Relaxed structures: amorphous Ti45Zn31Ba15Ta9 oxide

A learned potential made each cell by melting and quenching, and DFT then relaxed it at 0 K.

A cell of the glass, with its volume free (Ba6O62Ta4Ti17Zn12), relaxed in r2SCAN+rVV10:
101
Lattice="10.9248 0 0 0 10.9248 0 0 0 10.9248" pbc="T T T"
Ti 4.341 4.303 0.004
O 2.121 1.767 0.141
O 3.68 8.326 0.145
O 5.032 6.307 0.165
Zn 1.683 8.473 0.249
Ba 0.602 5.16 0.28
O 6.166 4.155 0.566
Zn 7.005 9.054 0.813
O 8.153 5.896 1.052
O 8.917 8.988 1.102
O 9.017 0.676 1.306
O 3.676 3.805 1.592
O 1.162 9.521 1.604
Ti 10.798 10.839 1.571
Ti 4.152 7.338 1.776
Zn 2.234 2.414 1.917
O 9.694 3.919 1.926
O 2.403 6.546 1.916
O 6.014 8.03 2.131
O 5.258 10.692 2.154
O 0.508 1.429 2.357
Zn 5.648 4.094 2.492
O 6.9 1.662 2.647
O 1.294 4.064 2.711
O 10.124 6.83 2.727
Ti 8.971 5.434 2.792
Ti 8.336 0.554 2.922
O 4.595 5.817 3.025
Zn 8.935 8.442 2.951
O 3.718 8.619 3.025
O 3.307 1.419 3.224
Ti 2.703 5.226 3.323
O 10.064 10.205 3.252
Ti 5.149 1.061 3.421
Ti 10.647 3.236 3.424
O 7.287 4.707 3.476
Ti 5.428 9.177 3.559
O 7.481 9.868 3.655
O 9.271 1.849 3.929
Ba 1.183 8.374 3.91
O 5.454 2.92 4.196
Zn 6.132 6.274 4.203
Zn 7.52 2.939 4.373
O 9.878 4.556 4.374
O 8.083 7.075 4.368
O 3.098 3.774 4.573
Zn 10.728 0.489 4.722
O 2.206 6.17 4.747
O 5.168 10.74 4.719
Ti 2.381 1.665 4.842
O 0.682 2.429 5.022
O 5.445 8.056 5.023
O 1.726 10.9 5.121
Zn 7.551 10.401 5.517
O 7.346 1.505 5.72
Ti 4.526 3.668 5.664
O 5.491 5.301 5.924
O 9.553 10.295 5.934
O 3.726 1.764 6.075
Ta 8.474 6.738 6.171
O 8.131 4.944 6.625
Zn 2.433 5.554 6.595
Zn 5.144 7.17 6.742
O 10.091 7.464 6.678
Ba 3.564 10.026 6.861
Ba 10.138 3.344 7.114
O 3.345 3.957 7.236
O 7.166 7.483 7.221
O 5.795 3.133 7.334
O 6.854 10.242 7.303
Ti 6.732 1.308 7.443
O 3.336 7.092 7.508
O 0.81 5.506 7.643
O 0.862 9.086 7.699
Ta 10.217 10.088 7.664
Ti 6.539 4.777 7.784
O 10.78 0.906 7.976
Ti 3.869 2.371 8.129
O 5.002 0.874 8.229
Ti 0.448 7.135 8.219
O 8.04 1.854 8.418
O 2.393 1.297 8.488
O 5.324 5.772 8.664
O 5.025 8.532 8.744
Ti 6.831 9.124 8.838
O 8.942 9.337 8.798
O 7.635 4.764 9.278
O 10.237 6.795 9.532
Ta 3.815 7.021 9.465
O 1.851 7.529 9.575
Ta 0.876 1.475 9.711
O 4.361 2.847 9.839
O 10.789 3.026 9.783
O 3.037 5.304 10.007
O 7.266 7.607 10.054
O 6.638 10.234 10.224
Zn 9.235 8.077 10.448
O 0.067 10.906 10.51
Ba 4.221 0.092 10.738
Ti 6.951 5.851 10.678
Ba 8.166 2.58 10.862

A cell of the glass, with its volume free (Ba6O64Ta4Ti18Zn12), relaxed in r2SCAN+rVV10:
104
Lattice="11.0815 0 0 0 11.0815 0 0 0 11.0815" pbc="T T T"
Ti 8.447 5.051 0.317
Zn 0.259 3.472 0.357
O 2.617 7.84 0.375
Ti 9.119 8.308 0.351
Ba 5.537 8.135 0.513
Ti 2.586 5.954 0.647
O 5.351 3.135 0.824
O 2.234 3.907 0.761
O 8.286 6.733 0.904
O 3.867 10.279 0.866
O 7.813 9.295 1.017
O 1.076 10.315 1.083
Ti 7.017 2.438 1.165
Ti 1.04 8.355 1.223
O 11.073 1.765 1.35
O 8.402 3.599 1.377
O 4.187 5.86 1.515
O 1.136 6.364 1.737
O 7.138 0.809 1.919
O 10.255 8.338 1.949
Zn 3.759 3.176 1.985
O 2.724 1.501 2.223
Ta 2.954 10.698 2.475
Ba 9.59 11.008 2.739
Zn 1.015 2.285 2.888
O 6.518 5.04 2.882
O 1.999 8.924 2.972
O 5.553 7.714 3.122
Ti 4.97 6.001 3.247
Zn 6.338 10.966 3.383
O 4.472 10.818 3.526
Zn 1.139 5.919 3.598
O 4.325 3.846 3.699
Zn 9.705 7.65 3.708
O 1.305 3.98 3.844
O 8.994 4.034 3.782
O 1.698 11.07 4.122
O 3.135 6.1 4.237
Ti 7.676 5.108 4.254
O 8.029 6.964 4.333
O 10.604 2.042 4.405
O 10.443 9.287 4.462
O 7.312 9.747 4.548
O 7.641 1.278 4.567
Ti 1.083 9.311 4.747
O 10.808 6.392 4.768
Ti 3.046 4.222 4.934
Ti 6.535 8.033 4.959
Ti 8.799 2.664 5.101
O 2.534 2.4 5.236
O 5.544 6.273 5.161
Ti 0.524 3.158 5.547
O 7.381 3.881 5.641
O 2.049 8.012 5.688
Ti 3.668 7.235 5.774
O 4.787 8.681 5.771
Ti 2.058 0.696 5.857
Ba 5.3 2.158 5.933
Ti 7.851 10.934 6.077
O 10.114 3.901 6.247
O 1.527 4.747 6.261
O 0.98 10.291 6.388
O 8.987 1.353 6.641
O 3.922 4.379 6.563
Ti 10.627 6.031 6.601
O 3.522 0.335 6.711
O 7.167 7.986 6.715
O 0.714 1.739 6.836
O 6.355 11.066 6.928
O 10.575 7.825 7.13
O 8.94 9.865 7.127
Zn 4.779 9.991 7.234
Zn 10.452 0.005 7.273
O 8.921 6.039 7.33
O 3.524 6.732 7.534
Ba 6.235 5.683 7.578
Ti 8.82 8.021 7.704
O 6.462 3.04 8.108
Ta 2.562 4.984 8.066
O 0.638 5.732 8.159
Ba 1.645 8.633 8.489
Zn 1.407 1.512 8.609
Ba 9.093 3.185 8.562
O 2.263 3.257 8.664
O 3.913 9.732 8.935
O 0.241 10.868 9.01
O 4.435 4.588 9.273
O 8.621 8.046 9.507
O 4.512 1.767 9.723
Ta 5.693 3.264 9.756
O 11.047 2.213 9.936
O 2.211 5.798 9.911
Zn 0.154 6.258 9.957
O 7.169 4.718 10.149
Ti 4.225 10.972 10.2
O 2.259 0.79 10.315
O 5.944 10.569 10.328
O 7.313 2.006 10.52
Zn 2.861 2.674 10.491
O 10.15 4.86 10.706
O 0.011 8.032 10.694
Ta 0.23 0.467 10.849
Zn 7.638 11.011 10.986
O 9.587 10.806 11.079

A cell of the glass, with its volume free (Ba6O59Ta2Ti18Zn12), relaxed in r2SCAN+rVV10:
97
Lattice="10.8318 0 0 0 10.8318 0 0 0 10.8318" pbc="T T T"
O 5.748 1.599 0.17
O 9.117 2.158 0.342
O 4.604 4.012 0.267
O 4.721 6.556 0.391
Zn 6.324 7.827 0.511
O 0.698 0.567 0.675
Ba 2.133 2.991 0.689
O 8.955 10.266 1.197
Ba 9.294 4.787 1.263
Ti 5.929 4.963 1.262
Ba 0.356 8.583 1.298
Ti 10.046 1.16 1.52
O 7.149 6.441 1.486
Ba 4.201 10.238 1.537
Zn 3.35 6.38 1.773
Zn 5.743 2.12 2.099
O 2.162 4.972 2.22
O 2.704 8.066 2.29
O 10.585 2.724 2.53
O 6.604 3.773 2.507
O 6.725 0.571 2.608
O 6.548 8.706 2.556
O 3.929 1.787 2.841
Ta 7.925 10.066 2.804
O 5.001 5.885 2.87
O 10.831 6.168 3.065
O 9.663 0.516 3.356
Ti 6.463 6.983 3.417
O 9.215 8.343 3.357
Ti 1.368 4.995 3.798
O 7.89 5.85 4.019
Ti 2.619 8.296 4.118
O 4.118 9.398 4.066
Ti 9.519 6.728 4.17
O 1.13 9.287 4.17
Ti 9.965 2.435 4.329
O 2.108 3.309 4.416
Zn 6.841 3.915 4.459
O 2.41 6.349 4.542
Ti 3.622 2.123 4.577
Zn 10.101 9.755 4.636
Zn 4.273 5.581 4.747
O 8.048 10.051 4.749
O 8.246 2.554 4.783
O 4.789 3.573 4.898
O 10.454 4.326 4.857
O 5.679 7.075 4.985
O 5.41 0.882 5.342
O 2.957 0.542 5.493
O 0.065 1.664 5.715
Ti 4.315 10.014 5.823
Ti 6.939 0.065 5.895
O 9.934 6.895 5.905
O 2.976 8.597 6.142
Zn 1.55 10.06 6.16
Zn 1.337 3.062 6.296
O 6.038 9.441 6.43
O 6.61 4.198 6.458
O 10.482 9.599 6.557
O 3.894 5.424 6.693
O 3.163 2.733 6.842
Ti 10.209 5.084 6.787
Zn 7.784 2.747 6.922
Ti 4.771 3.863 6.961
O 8.079 0.796 7.108
Zn 10.099 0.623 7.166
O 1.036 4.765 7.244
Zn 2.732 6.95 7.234
Ba 6.687 6.872 7.364
O 9.462 3.542 7.502
O 1.635 0.25 7.824
O 4.208 10.455 7.827
Ti 3.336 1.207 8.019
Ti 10.183 8.257 7.956
O 5.106 2.281 8.228
O 1.138 7.306 8.249
O 8.471 8.487 8.241
O 9.75 6.135 8.277
O 5.295 4.706 8.711
O 4.183 7.268 8.657
O 10.403 1.278 8.964
O 7.651 2.544 9.046
Ti 9.577 2.787 9.343
Zn 4.118 9.114 9.262
O 10.707 9.457 9.348
Ti 0.581 5.83 9.355
Ba 7.78 10.625 9.648
Ti 1.239 10.719 9.642
O 2.777 1.384 9.693
Ti 4.085 5.759 9.681
Ta 5.965 3.029 9.823
O 2.383 5.268 9.831
O 10.753 4.018 9.951
O 2.477 9.578 10.281
O 5.724 9.26 10.397
O 7.07 4.415 10.719
O 10.795 6.554 10.803

A cell of the glass, with its volume free (Ba5O61Ta4Ti17Zn12), relaxed in r2SCAN+rVV10:
99
Lattice="10.7965 0 0 0 10.7965 0 0 0 10.7965" pbc="T T T"
O 8.985 10.59 0.064
Ba 0.744 0.416 0.412
O 6.877 9.311 0.631
Zn 4.298 2.187 0.899
O 4.034 8.559 0.872
O 0.212 3.528 1.024
O 5.753 3.563 0.988
Zn 4.829 5.246 1.036
Zn 7.687 6.221 1.019
Ti 10.665 7.386 1.014
Ta 1.852 4.784 1.136
Ti 7.175 0.198 1.268
O 8.923 7.668 1.487
O 2.756 3.207 1.655
Zn 7.477 3.448 1.746
O 0.876 8.694 1.662
O 3.158 5.956 1.834
O 5.45 0.779 1.936
O 8.257 1.77 1.923
O 5.961 6.526 1.984
O 0.391 5.925 2.495
Zn 3.818 7.649 2.633
O 2.595 10.6 2.629
O 7.988 5.008 2.762
O 8.063 10.302 2.823
O 10.745 0.135 3.012
Zn 8.794 8.601 3.196
Ti 4.32 10.719 3.152
Zn 9.752 4.59 3.437
O 4.908 9.118 3.507
Ti 1.094 9.513 3.462
Ta 9.045 1.101 3.61
O 10.014 2.734 3.734
Ti 6.695 6.113 3.708
Ba 1.706 2.216 3.938
O 2.212 7.861 3.872
O 10.518 8.254 4.125
O 7.572 7.522 4.209
O 1.805 4.868 4.333
Ta 0.913 6.551 4.429
O 4.908 6.798 4.592
O 7.608 1.517 4.729
O 4.067 0.765 4.808
O 9.929 5.665 5.104
O 6.52 4.96 5.198
O 1.567 10.391 5.152
O 9.692 0.116 5.412
O 3.966 4.292 5.418
Zn 5.118 8.598 5.369
Ti 5.054 5.722 6.013
Ba 5.738 2.514 6.077
O 0.779 3.53 6.334
Ti 2.34 4.617 6.279
O 1.35 6.292 6.3
Ti 3.223 10.657 6.286
O 6.349 9.628 6.418
Zn 8.603 1.402 6.473
Ba 8.588 8.134 6.478
O 3.557 8.984 6.487
O 8.804 3.315 6.629
Ti 0.279 10.569 6.654
Ti 9.814 4.671 6.761
O 0.111 8.967 7.199
O 6.128 6.786 7.274
O 1.895 0.712 7.371
O 3.609 5.737 7.46
O 4.461 0.629 7.659
O 3.109 3.321 7.659
O 8.605 5.814 7.761
O 7.216 1.132 7.867
Zn 0.434 2.445 7.924
O 10.019 0.836 7.983
Ti 6.074 10.335 7.99
O 6.107 4.219 8.325
O 10.677 4.416 8.551
Ti 6.939 5.887 8.574
Ba 1.529 7.282 8.653
Ti 3.065 1.776 8.795
O 7.899 9.669 8.762
Ti 4.038 4.649 8.977
O 5.136 9.24 9.179
Ti 8.49 0.798 9.318
O 1.503 2.191 9.509
O 4.342 2.912 9.701
O 2.158 9.456 9.654
O 9.362 2.362 9.905
Zn 6.332 2.979 9.871
O 5.095 5.929 9.934
O 7.398 7.176 9.972
O 10.162 8.191 10.145
O 2.621 4.902 10.173
Ta 10.013 4.083 10.303
Ti 8.441 8.805 10.332
Ti 3.723 9.74 10.319
O 6.924 1.217 10.375
O 3.526 0.76 10.542
O 8.281 4.681 10.742
Zn 5.591 7.832 10.693
O 0.353 5.83 10.792

A cell of the glass, with its volume free (Ba6O62Ta4Ti17Zn12), relaxed in r2SCAN+rVV10:
101
Lattice="10.9581 0 0 0 10.9581 0 0 0 10.9581" pbc="T T T"
Zn 5.741 2.499 0.012
O 9.005 10.143 0.207
Ti 6.077 5.625 0.635
Ta 9.002 6.815 0.562
O 3.329 10.31 0.594
O 5.757 9.202 0.749
O 9.781 5.11 0.908
Ba 1.384 6.022 1.125
Zn 9.727 0.748 1.189
Ti 3.856 8.419 1.212
O 8.87 2.427 1.267
O 1.247 3.161 1.325
O 5.967 3.973 1.309
Ti 4.937 0.038 1.522
O 4.119 2.169 1.618
O 10.228 7.647 1.663
O 7.418 6.709 1.753
O 4.912 6.837 1.771
Zn 1.707 10.27 1.952
O 2.349 8.354 2.12
O 10.9 10.791 2.339
O 6.184 1.139 2.449
Ti 6.524 8.285 2.404
O 7.907 9.362 2.388
Ti 2.578 2.952 2.525
O 2.998 4.728 2.748
Zn 9.863 9.24 2.67
O 4.867 9.6 2.794
Ti 5.423 2.748 3.015
O 2.615 0.612 3.087
Zn 4.517 5.795 3.398
Ba 10.017 3.208 3.492
O 5.955 4.468 3.758
O 1.49 2.736 4.121
O 3.954 2.682 4.137
O 6.581 7.938 4.188
Ba 7.092 10.748 4.416
O 10.173 9.083 4.63
Ti 2.544 1.24 4.728
O 6.279 2.216 4.846
O 9.898 5.89 4.819
O 9.834 0.99 4.985
O 1.429 7.143 4.951
O 4.472 6.587 5.163
O 4.212 0.38 5.313
Ti 6.691 4.076 5.422
Ti 10.766 7.436 5.435
O 8.426 3.569 5.528
Ba 2.304 4.771 5.622
O 1.409 0.178 5.835
O 7.25 5.833 5.793
Ta 6.074 7.316 5.945
Ba 3.074 8.975 5.93
Ta 10.393 10.529 5.987
Ti 4.918 1.809 6.169
O 5.836 9.266 6.256
Ti 9.337 5.042 6.43
O 8.511 10.345 6.513
O 3.181 2.305 6.653
O 10.691 3.883 6.793
O 0.212 8.75 6.942
O 5.733 3.631 6.951
O 10.461 6.477 7.183
O 7.622 7.884 7.357
O 5.887 0.822 7.471
Ti 7.139 9.616 7.574
Ba 8.607 2.023 7.735
O 5.069 7.104 7.667
Zn 1.689 0.99 7.785
O 10.676 0.274 7.895
O 8.246 4.959 7.994
O 3.296 5.061 8.03
O 2.406 7.719 8.171
Zn 3.385 3.249 8.486
O 3.224 10.762 8.523
Zn 0.41 4.18 8.57
Ta 0.496 7.44 8.553
Zn 6.419 4.356 8.702
Ti 3.856 6.533 8.831
Zn 8.103 6.719 8.799
O 1.603 2.611 8.882
Ti 4.916 0.394 9.033
O 8.285 10.417 8.97
O 5.909 9.678 9.051
O 1.059 5.811 9.376
O 4.541 2.154 9.468
Ti 10.203 10.393 9.632
O 0.633 9.093 9.69
O 7.304 2.971 9.841
O 10.062 3.266 9.771
O 9.844 7.207 9.753
Zn 2.622 9.385 9.754
O 5.161 5.5 9.971
O 7.585 7.948 10.407
O 0.062 0.684 10.544
O 3.396 7.648 10.542
Ti 7.25 9.736 10.543
Zn 0.82 2.432 10.614
O 7.685 5.391 10.605
O 5.916 0.49 10.833
Ti 8.738 3.655 10.891

A cell of the glass, with its volume free (Ba6O62Ta4Ti17Zn12), relaxed in r2SCAN+rVV10:
101
Lattice="10.9239 0 0 0 10.9239 0 0 0 10.9239" pbc="T T T"
Ti 9.77 3.251 0.075
O 1.415 6.044 0.053
Ta 4.57 7.024 0.368
O 8.214 4.706 0.703
Zn 1.731 8.422 0.743
O 9.643 10.576 0.787
Ba 4.172 0.236 0.968
O 4.173 5.234 1.118
O 8.68 2.253 1.212
O 3.188 2.781 1.189
O 1.278 10.376 1.161
Zn 6.88 3.407 1.324
O 10.893 4.062 1.295
O 8.073 7.987 1.316
Zn 1.315 2.537 1.381
Ta 7.853 0.409 1.506
Ti 8.754 6.323 1.454
Ti 1.127 5.747 1.839
O 5.161 7.643 2.077
O 6.728 9.915 2.068
O 6.415 1.524 2.23
O 1.939 7.298 2.278
Ti 10.844 10.814 2.405
O 10.32 6.304 2.507
Ti 3.89 3.972 2.576
O 0.445 1.541 2.761
O 5.774 3.896 2.848
Ti 6.912 8.112 2.815
O 1.981 4.515 2.995
O 7.519 6.248 2.951
O 8.964 0.347 3.106
O 3.6 10.614 3.315
O 0.212 9.415 3.565
O 3.994 2.392 3.835
Ba 9.938 3.517 3.758
Zn 10.117 7.79 3.763
O 8.397 8.741 3.929
Ti 6.03 2.197 4.027
O 4.018 5.312 4.016
Zn 5.977 5.671 4.035
Ba 3.423 8.164 4.206
O 7.537 3.062 4.593
O 6.679 0.5 4.684
Ti 3.406 0.736 4.705
O 6.01 7.816 4.674
Ti 8.25 10.392 4.721
O 1.628 0.543 4.994
Ti 2.528 4.761 5.086
O 1.048 3.761 5.373
O 10.269 6.812 5.41
Zn 0.393 10.087 5.386
O 2.003 6.375 5.585
O 9.662 0.08 5.716
O 5.503 2.263 5.934
O 6.271 5.175 5.871
O 4.4 10.517 5.879
Zn 1.176 2.034 6.123
O 7.328 9.646 6.182
Ti 6.944 3.666 6.314
Zn 8.836 6.322 6.554
Ti 6.14 8.102 6.557
O 1.188 8.845 6.563
Ti 6.028 0.108 6.671
O 3.033 1.722 6.676
O 3.556 4.447 6.739
Ti 0.661 7.165 6.718
O 8.632 4.384 6.856
O 4.392 7.339 7.036
O 7.4 7.205 7.434
Zn 9.453 0.8 7.488
O 7.535 1.177 7.529
Ti 4.185 2.677 7.567
O 0.049 2.085 7.661
Ti 3.498 5.974 7.845
O 5.762 9.508 7.854
Zn 9.847 3.569 8.019
O 10.215 6.905 8.016
O 6.075 3.458 8.06
O 1.789 6.536 8.233
Ba 3.202 9.572 8.178
O 5.127 1.083 8.386
O 9.877 10.604 8.942
O 3.107 3.065 9.045
Zn 1.416 2.169 9.111
Ta 6.755 1.88 9.258
Ba 7.226 5.346 9.29
O 8.467 2.807 9.447
O 1.836 0.28 9.503
O 10.521 4.521 9.546
O 4.252 5.754 9.473
Ba 8.047 8.883 9.554
Ti 0.07 6.333 9.669
O 0.55 8.666 10.09
Ta 0.249 10.53 10.278
O 7.103 0.442 10.539
Zn 3.999 3.87 10.548
O 6.15 7.308 10.476
O 5.843 2.972 10.599
O 9.533 6.738 10.626
O 0.13 1.883 10.666
O 3.514 8.512 10.808
